Relaxed structures: amorphous Ga30Si15Se55

A learned potential made each cell by melting and quenching, and DFT then relaxed it at 0 K.

A cell of the glass, with its volume free (30 Ga, 55 Se and 15 Si atoms), relaxed in r2SCAN+rVV10:
100
Lattice="13.8126 0 0 0 13.8126 0 0 0 13.8126" pbc="T T T"
Ga 10.888 5.571 0.112
Se 8.979 1.912 0.34
Se 13.725 0.169 0.405
Se 12.861 3.984 0.399
Si 0.998 5.364 0.573
Ga 7.569 11.371 0.734
Ga 12.293 12.127 0.749
Se 5.763 9.673 0.834
Ga 6.604 1.303 0.995
Ga 6.118 5.328 1.42
Se 8.638 5.659 1.421
Ga 4.401 11.629 1.486
Se 2.583 3.944 1.551
Si 11.454 8.868 1.804
Se 1.113 7.195 1.877
Si 8.726 3.482 2.05
Se 9.138 9.791 2.016
Se 13.072 10.376 2.224
Se 6.38 12.998 2.226
Se 10.471 13.312 2.257
Se 6.545 3.076 2.727
Se 4.994 7.04 2.985
Ga 2.806 5.929 3.075
Se 2.864 11.057 3.148
Se 11.073 7.276 3.371
Se 0 1.151 3.529
Se 10.382 3.393 3.57
Ga 9.825 11.447 3.601
Ga 11.388 1.221 3.707
Ga 1.748 3.033 3.845
Se 3.556 1.068 4.299
Ga 3.28 12.55 4.926
Ga 12.747 7.021 5.023
Se 13.77 4.814 5.106
Se 8.118 7.58 5.237
Si 2.26 5.176 5.319
Ga 5.716 6.894 5.318
Se 8.12 12.065 5.251
Se 0.623 8.769 5.387
Se 11.187 10.462 5.358
Se 0.859 12.167 5.823
Ga 0.012 0.608 5.868
Se 5.939 4.618 5.983
Se 11.347 0.815 6.178
Ga 8.775 9.817 6.161
Ga 10.289 12.474 6.433
Si 3.451 1.779 6.484
Ga 2.384 7.285 6.533
Se 4.526 8.509 6.65
Si 3.845 4.07 6.715
Se 7.105 1.175 6.835
Se 4.744 12.129 6.756
Se 11.451 6.59 7.106
Ga 9.028 6.378 7.175
Si 5.064 0.457 7.517
Se 1.356 1.674 7.559
Se 9.292 4.006 7.643
Si 0.06 9.259 7.596
Ga 0.725 4.446 7.962
Ga 11.602 8.812 8.111
Si 0.564 11.506 8.053
Si 9.523 9.977 8.419
Ga 7.394 2.758 8.62
Se 1.25 7.658 8.821
Se 10.096 12.19 8.828
Se 3.693 4.479 9.025
Ga 5.764 8.737 8.972
Se 7.834 7.008 9.232
Se 6.787 11.049 9.198
Se 2.494 11.516 9.411
Ga 12.545 12.036 9.567
Se 4.786 0.765 9.797
Si 5.328 3.041 9.853
Ga 10.305 3.801 9.928
Se 12.644 4.126 9.867
Si 9.272 8.57 10.231
Se 12.474 0.452 10.44
Se 8.994 1.775 10.353
Ga 2.217 9.257 10.363
Se 11.507 7.981 10.481
Se 4.279 8.282 11.075
Ga 12.439 10.273 11.278
Si 7.041 10.809 11.429
Se 1.689 2.033 11.826
Se 9.512 5.184 11.797
Ga 1.548 11.993 11.792
Ga 0.085 3.802 11.902
Si 0.312 0.221 11.964
Ga 8.136 3.203 12.18
Si 5.757 3.443 12.177
Se 1.394 5.814 12.217
Se 8.204 8.894 12.166
Se 0.818 9.669 12.315
Ga 4.996 10.23 12.374
Se 7.857 12.612 12.518
Se 10.963 11.298 12.836
Se 5.147 5.476 13.017
Se 3.714 12.206 12.964
Se 4.896 1.619 13.241
Se 11.705 7.831 13.655

A cell of the glass, with its volume free (30 Ga, 55 Se and 15 Si atoms), relaxed in r2SCAN+rVV10:
100
Lattice="13.7226 0 0 0 13.7226 0 0 0 13.7226" pbc="T T T"
Ga 12.372 13.522 0.204
Ga 2.439 8.653 0.298
Se 1.561 2.761 0.395
Si 3.369 1.275 0.641
Ga 5.833 3.114 0.611
Se 4.768 8.74 0.554
Se 9.921 13.704 0.598
Se 6.436 12.492 0.895
Se 2.725 12.864 0.856
Se 8.098 3.783 1.419
Si 7.547 6.102 1.413
Ga 5.096 6.548 1.507
Se 11.739 3.338 1.645
Se 11.656 9.842 1.561
Ga 13.065 7.946 1.848
Se 9.581 6.918 2.242
Se 4.706 1.897 2.349
Ga 0.153 2.289 2.409
Se 1.376 9.2 2.415
Se 13.422 13.659 2.494
Ga 10.991 5.127 3.081
Si 9.518 13.552 3.052
Se 8.751 11.384 3.231
Se 3.552 5.925 3.283
Se 8.075 1.325 3.585
Ga 2.934 8.101 3.928
Ga 10.793 10.367 3.935
Se 12.544 6.785 4.038
Ga 11.606 0.134 4.145
Se 4.688 9.807 4.175
Se 0.467 3.201 4.594
Se 6.896 6.895 4.607
Se 1.978 12.157 4.75
Se 9.59 4.308 4.88
Si 10.705 8.091 4.953
Ga 3.748 3.52 5.119
Se 5.329 13.528 5.223
Si 8.944 6.508 5.433
Si 11.816 11.88 5.482
Si 12.537 1.862 5.564
Si 3.193 10.608 5.767
Se 6.6 3.169 6.047
Ga 5.923 8.621 6.097
Se 2.021 8.628 6.2
Se 7.445 10.456 6.322
Ga 0.232 12.243 6.377
Ga 11.064 3.344 6.693
Si 5.686 1.274 6.926
Si 6.001 12.082 6.875
Ga 0.357 6.253 7.01
Se 3.528 5.417 7.123
Se 11.748 8.395 7.139
Se 0.199 0.909 7.266
Se 10.438 12.119 7.314
Ga 4.142 7.795 7.583
Se 8.434 6.348 7.715
Se 4.091 11.161 7.796
Se 3.669 1.865 7.919
Ga 7.673 3.961 8.051
Se 12.208 4.769 8.208
Se 9.486 2.339 8.284
Se 6.902 13.634 8.302
Ga 10.734 6.61 8.498
Ga 11.739 10.568 8.521
Se 0.375 11.282 8.668
Si 4.054 3.973 8.798
Se 7.886 9.57 9.446
Ga 13.296 13.509 9.402
Se 0.267 7.52 9.532
Se 6.098 4.042 9.855
Se 3.713 8.283 9.896
Se 2.52 4.171 10.446
Ga 10.643 2.281 10.527
Ga 2.161 6.558 10.598
Se 11.253 13.677 10.608
Se 10.322 6.878 10.822
Se 1.401 0.482 10.98
Se 11.621 10.228 11.007
Ga 9.364 9.283 11.155
Se 4.45 11.848 11.209
Se 12.631 3.438 11.425
Ga 5.692 6.535 11.42
Ga 12.494 7.902 11.354
Ga 6.181 9.255 11.394
Se 7.814 12.995 11.438
Se 8.678 2.782 11.812
Ga 2.361 12.325 12.267
Se 4.853 1.563 12.489
Se 1.173 10.179 12.469
Si 5.818 13.099 12.516
Ga 13.551 1.469 12.625
Se 8.043 6.453 12.887
Si 9.278 4.501 13.12
Se 1.677 6.456 13.14
Ga 11.719 4.783 13.305
Si 13.099 6.812 13.434
Se 8.675 9.84 13.432
Se 4.614 4.93 13.472
Si 8.397 12.095 13.476
Ga 12.959 11.18 13.687

A cell of the glass, with its volume free (30 Ga, 55 Se and 15 Si atoms), relaxed in r2SCAN+rVV10:
100
Lattice="13.8349 0 0 0 13.8349 0 0 0 13.8349" pbc="T T T"
Se 0.371 12.879 0.037
Se 7.09 8.194 0.409
Se 10.591 7.519 0.477
Si 6.907 5.842 0.634
Se 4.534 13.609 0.58
Se 11.025 0.892 0.91
Ga 4.57 5.24 1.009
Si 2.094 8.256 1.007
Se 3.387 10.204 1.247
Se 10.839 11.073 1.415
Ga 2.181 0 1.52
Ga 12.1 9.007 1.596
Ga 12.463 12.846 1.728
Se 1.384 2.238 1.882
Se 11.953 4.374 1.87
Se 7.824 13.209 2.054
Si 10.395 6.025 2.162
Se 8.269 5.141 2.328
Si 5.803 0.333 2.439
Se 5.819 2.588 2.682
Se 1.322 7.013 2.679
Ga 3.496 6.01 3.05
Si 1.732 12.716 3.596
Se 5.031 7.67 3.824
Ga 3.983 9.772 3.772
Ga 10.241 10.351 3.794
Se 13.353 13.221 3.931
Se 12.319 8.921 4.023
Se 8.575 8.725 4.079
Ga 10.444 7.269 4.208
Se 1.739 10.521 4.242
Ga 8.546 13.547 4.285
Se 9.585 2.076 4.411
Si 5.08 13.256 4.456
Ga 7.166 2.591 4.638
Se 3.277 4.132 4.609
Se 5.728 11.125 4.713
Se 3.021 0.203 5.086
Se 10.112 12.182 5.287
Se 13.532 2.888 5.441
Se 7.015 4.846 5.51
Se 6.675 0.464 5.839
Ga 1.491 4.235 6.214
Se 10.731 5.738 6.219
Ga 4.776 4.653 6.465
Ga 10.176 1.745 6.697
Se 0.81 6.549 6.86
Ga 1.584 12.307 6.852
Se 11.897 0.322 7.42
Ga 8.617 4.971 7.365
Se 4.377 6.776 7.501
Si 13.338 2.113 7.566
Se 4.773 2.694 7.847
Se 3.642 10.91 7.812
Ga 12.486 5.906 7.943
Se 7.382 8.278 7.897
Se 10.776 10.156 7.878
Se 0.287 10.032 8.01
Si 2.577 3.095 8.071
Se 1.439 1.148 8.432
Se 8.805 2.722 8.378
Si 2.44 6.533 8.566
Se 7.47 11.97 8.812
Si 12.585 3.783 9.014
Ga 8.655 9.892 9.036
Si 8.279 6.567 9.054
Si 2.205 10.127 9.273
Si 12.368 9.699 9.39
Ga 10.118 12.591 9.685
Se 2.583 4.609 9.92
Se 12.463 7.428 9.941
Ga 10.549 3.339 10.176
Se 2.321 8.028 10.245
Ga 10.139 6.938 10.562
Se 6.696 6.028 10.75
Se 5.095 0.294 10.765
Ga 0.348 3.887 10.763
Ga 6.659 12.35 11.039
Se 2.278 11.486 11.098
Se 10.903 1.12 11.151
Se 9.312 9.15 11.318
Se 12.157 10.968 11.267
Se 5.464 9.962 11.404
Se 0.752 1.687 11.819
Ga 7.153 8.257 11.757
Si 10.296 4.986 11.951
Ga 0.436 10.922 12.429
Ga 8.032 4.81 12.649
Se 8.442 12.271 12.621
Ga 5.375 1.511 12.76
Ga 9.285 0.615 12.934
Se 0.351 5.17 12.89
Ga 12.36 1.957 12.956
Se 4.051 3.597 12.953
Se 7.594 2.358 13.307
Se 3.429 7.087 13.349
Si 12.058 4.29 13.416
Ga 1.729 3.073 13.565
Ga 4.892 9.048 13.578
Se 0.15 8.827 13.725

A cell of the glass, with its volume free (30 Ga, 55 Se and 15 Si atoms), relaxed in r2SCAN+rVV10:
100
Lattice="13.8012 0 0 0 13.8012 0 0 0 13.8012" pbc="T T T"
Se 9.527 8.085 0.216
Ga 12.834 5.46 0.308
Se 3.231 1.352 0.539
Ga 9.563 10.443 0.71
Si 6.761 4.198 0.824
Ga 9.851 2.8 0.929
Se 7.805 12.055 0.986
Ga 12.094 12.226 0.964
Se 6.933 1.923 1.077
Se 13.002 7.657 1.142
Se 0.759 12.274 1.085
Se 4.426 10.969 1.754
Se 11.501 0.503 1.887
Ga 0.645 2.753 2.021
Si 2.584 6.219 2.135
Se 12.237 4.029 2.194
Se 7.359 5.678 2.411
Se 11.289 10.469 2.491
Ga 0.001 0.43 2.557
Si 6.496 11.385 2.715
Si 0.746 7.479 2.774
Se 4.387 7.352 2.957
Se 2.447 4.125 3.145
Si 3.575 9.494 3.301
Se 1.299 9.622 3.252
Ga 7.106 1.476 3.472
Se 7.367 9.4 3.491
Ga 3.476 0.188 3.768
Se 9.34 2.123 4.069
Se 5.322 3.046 4.213
Se 6.266 13.132 4.275
Si 9.803 11.329 4.384
Ga 12.195 4.823 4.518
Se 0.749 12.982 4.504
Ga 6.872 4.892 4.645
Se 0.008 6.712 4.88
Ga 1.364 4.681 5.233
Se 4.128 10.275 5.363
Se 13.476 3 5.492
Si 8.833 3.806 5.512
Se 10.237 5.607 5.533
Ga 6.183 9.087 5.544
Se 10.907 13.063 5.581
Se 10.104 9.291 5.748
Si 13.004 12.581 6.118
Se 3.012 0.901 6.32
Se 6.33 6.766 6.311
Ga 4.416 2.727 6.432
Se 13.589 10.442 6.586
Se 2.924 4.648 7.088
Si 11.634 9.556 7.374
Se 7.254 10.354 7.482
Ga 1.063 2.166 7.714
Ga 8.526 2.765 7.652
Ga 4.332 6.545 7.798
Se 2.887 8.529 8.007
Se 13.064 0.074 8.096
Se 6.039 2.941 8.191
Se 12.359 7.578 8.185
Se 4.78 12.868 8.326
Se 8.711 0.494 8.695
Ga 6.339 0.739 9.143
Se 10.733 10.889 9.119
Si 5.76 10.888 9.193
Ga 0.534 8.489 9.283
Se 13.176 3.56 9.536
Ga 8.596 9.782 9.542
Se 9.053 4.081 9.687
Si 0.642 12.854 9.653
Si 4.036 9.436 9.819
Se 5.292 5.798 9.858
Ga 2.96 13.543 9.909
Se 8.907 7.505 10.282
Se 3.097 2.247 10.356
Si 0.362 10.651 10.414
Se 0.811 6.606 10.726
Ga 8.649 1.936 10.792
Ga 11.196 3.628 10.827
Se 7.21 11.195 10.905
Ga 0.778 2.553 11.14
Si 4.591 7.575 11.086
Ga 11.981 10.129 11.274
Ga 2.498 10.422 11.433
Se 6.464 1.019 11.569
Se 0.012 0.27 11.654
Ga 10.837 8.024 11.832
Se 3.701 12.479 12.006
Se 10.582 1.678 12.12
Si 2.505 7.233 12.055
Se 11.354 5.634 12.275
Ga 4.421 2.217 12.467
Ga 7.817 7.131 12.514
Se 10.795 11.756 12.753
Se 8.183 4.72 12.945
Se 5.751 8.107 12.992
Se 4.883 4.504 13.169
Ga 1.901 13.547 13.212
Se 0.832 3.809 13.435
Se 2.264 9.065 13.385
Ga 2.713 5.524 13.661

A cell of the glass, with its volume free (30 Ga, 55 Se and 15 Si atoms), relaxed in r2SCAN+rVV10:
100
Lattice="13.7638 0 0 0 13.7638 0 0 0 13.7638" pbc="T T T"
Se 0.744 4.925 0.1
Se 10.276 12.433 0.355
Ga 0.634 0.366 0.783
Ga 3.047 4.455 0.881
Se 7.122 2.971 1.004
Se 6.207 6.493 1.129
Si 7.687 0.765 1.271
Ga 12.62 9.926 1.341
Se 6.39 10.455 1.587
Se 3.107 2.193 1.697
Se 10.505 8.79 1.662
Ga 13.269 6.107 1.799
Se 2.91 11.949 1.857
Se 11.703 1.651 2.054
Se 9.517 5.214 2.15
Ga 3.233 8.175 2.199
Ga 9.788 0.159 2.276
Si 4.268 5.991 2.266
Si 11.074 6.786 2.532
Se 0.646 8.27 2.548
Se 5.953 0.183 2.676
Si 4.4 10.306 2.718
Se 12.776 11.79 3.233
Ga 6.228 2.524 3.492
Ga 6.864 11.811 3.535
Ga 1.368 12.181 3.583
Ga 2.041 2.852 3.651
Se 13.725 4.14 3.804
Se 9.351 12.083 3.934
Si 12.778 2.002 3.956
Si 5.206 4.688 3.981
Ga 8.72 4.912 4.379
Se 0.964 0.853 4.522
Se 8.494 2.492 4.463
Si 11.397 7.168 4.83
Se 5.089 10.871 4.844
Ga 13.552 8.27 5.037
Se 6.692 5.898 5.224
Se 3.285 4.263 5.322
Se 9.655 8.557 5.308
Ga 13.048 10.608 5.375
Se 11.409 1.593 5.764
Se 10.784 5.114 5.779
Se 5.51 1.278 5.95
Se 1.519 11.631 5.996
Ga 10.089 12.965 6.059
Se 1.811 7.684 6.211
Ga 7.692 2.141 6.776
Si 4.128 2.719 6.906
Si 2.146 9.679 7.193
Se 11.58 11.385 7.183
Se 0.185 4.399 7.395
Ga 10.164 9.323 7.499
Se 2.343 1.488 7.588
Se 8.653 0.074 7.658
Ga 12.658 2.397 7.749
Se 4.243 9.952 7.99
Ga 10.431 5.637 8.148
Se 8.041 6.016 8.541
Se 8.136 9.975 8.489
Se 13.337 0.294 8.669
Se 4.674 4.072 8.656
Se 11.716 7.631 8.665
Ga 7.235 3.564 8.757
Se 0.956 10.204 9.107
Se 10.861 3.413 9.177
Ga 3.299 13.595 9.183
Si 2.991 11.226 9.438
Se 5.723 13.654 9.351
Si 0.733 4.529 9.628
Ga 2.542 2.98 9.677
Ga 10.658 13.57 9.753
Se 1.587 6.57 10.074
Ga 9.01 10.316 10.633
Si 12.516 3.904 10.848
Si 7.79 6.594 10.807
Se 5.746 7.512 10.782
Se 11.297 10.943 10.828
Ga 0.202 0.596 10.953
Si 7.431 2.95 11.1
Se 2.578 1.132 11.196
Ga 11.547 7.563 11.165
Si 5.47 12.645 11.339
Se 9.143 1.469 11.515
Se 3.888 10.984 11.525
Se 9.212 8.138 11.835
Se 7.359 11.488 12.081
Se 12.627 2.093 12.207
Se 8.139 4.878 12.204
Se 11.512 5.374 12.173
Se 4.026 4.284 12.407
Ga 1.203 6.897 12.44
Se 13.291 8.578 12.422
Se 0.507 12.435 12.357
Ga 5.738 2.465 12.698
Ga 4.989 6.558 12.852
Ga 8.373 13.494 13.007
Se 5.021 0.185 13.146
Ga 12.241 11.358 13.085
Se 3.123 8.1 13.385

A cell of the glass, with its volume free (30 Ga, 55 Se and 15 Si atoms), relaxed in r2SCAN+rVV10:
100
Lattice="13.8012 0 0 0 13.8012 0 0 0 13.8012" pbc="T T T"
Se 5.887 6.328 0.064
Ga 0.711 1.638 0.201
Se 5.335 2.652 0.338
Si 7.68 7.739 0.299
Se 12.863 5.215 0.738
Se 2.139 7.772 0.767
Se 12.175 8.573 0.801
Ga 12.528 13.115 0.803
Ga 7.712 3.976 0.898
Se 2.596 0.328 0.987
Se 6.819 13.053 0.968
Ga 9.032 0.154 1.133
Se 4.826 10.379 1.071
Si 11.114 6.566 1.348
Se 10.484 11.996 1.37
Se 12.571 1.608 1.727
Ga 3.948 2.037 2.127
Se 0.039 11.618 2.198
Se 7.98 8.448 2.457
Ga 2.109 12.781 2.936
Se 8.554 1.527 3.045
Si 3.615 10.868 2.971
Si 6.8 0.053 3.1
Se 2.883 4.124 3.119
Ga 2.361 8.773 3.143
Se 10.58 5.705 3.377
Se 4.444 7.3 3.549
Ga 11.752 11.657 3.529
Se 6.724 4.466 3.614
Ga 8.335 6.397 3.903
Se 4.899 0.931 4.001
Ga 13.064 1.273 4.065
Se 0.63 7.599 4.219
Si 4.659 5.152 4.303
Se 11.163 9.588 4.433
Se 13.27 3.671 4.626
Ga 6.184 8.729 4.569
Si 5.265 10.901 4.65
Se 7.188 12.19 4.672
Se 1.409 0.488 4.816
Se 11.179 13.751 4.752
Ga 1.807 2.94 4.948
Si 13.182 9.078 5.428
Se 0.41 11.099 5.868
Si 7.648 7.443 5.963
Se 3.851 10.778 6.449
Si 4.184 4.768 6.633
Ga 12.495 4.046 6.905
Se 10.165 4.762 6.904
Se 2.738 3.115 7.101
Ga 10.965 0.113 7.191
Se 9.088 8.697 7.179
Se 6.312 4.017 7.447
Ga 12.875 7.871 7.49
Se 5.223 0.291 7.726
Ga 6.258 6.626 7.719
Se 3.845 6.738 7.678
Se 8.747 0.602 7.774
Se 12.703 1.773 7.888
Ga 10.68 7.061 7.89
Se 0.231 5.645 7.967
Si 13.769 11.258 8.112
Se 11.416 11.674 8.139
Ga 4.69 11.844 8.437
Se 6.866 10.785 8.883
Se 0.984 13.028 9
Se 0.265 9.297 9.179
Ga 10.023 4.081 9.28
Ga 8.34 12.739 9.504
Si 5.984 3.36 9.659
Si 5.355 1.081 9.803
Si 11.656 2.419 9.906
Se 7.201 7.057 9.98
Ga 2.935 12.046 10.161
Ga 13.096 5.573 10.277
Se 10.767 6.257 10.299
Si 10.562 12.239 10.335
Se 7.986 3.857 10.639
Ga 9.665 9.111 10.568
Se 4.208 4.518 10.668
Ga 6.454 9.301 10.748
Se 3.297 1.033 10.808
Se 13.334 3.368 11.066
Se 4.139 8.561 11.133
Se 6.826 13.749 11.173
Ga 11.278 0.508 11.297
Ga 5.406 6.484 11.528
Se 0.775 6.931 11.632
Se 11.221 10.724 11.858
Ga 13.704 9.753 12.055
Se 2.061 11.367 12.296
Ga 7.58 2.091 12.531
Ga 3.652 2.797 12.473
Se 13.461 13.768 12.482
Se 7.694 9.677 12.8
Se 9.98 1.5 13.122
Ga 3.301 9.555 13.248
Se 1.714 3.693 13.473
Se 9.434 6.32 13.568
Si 13.799 7.169 13.785
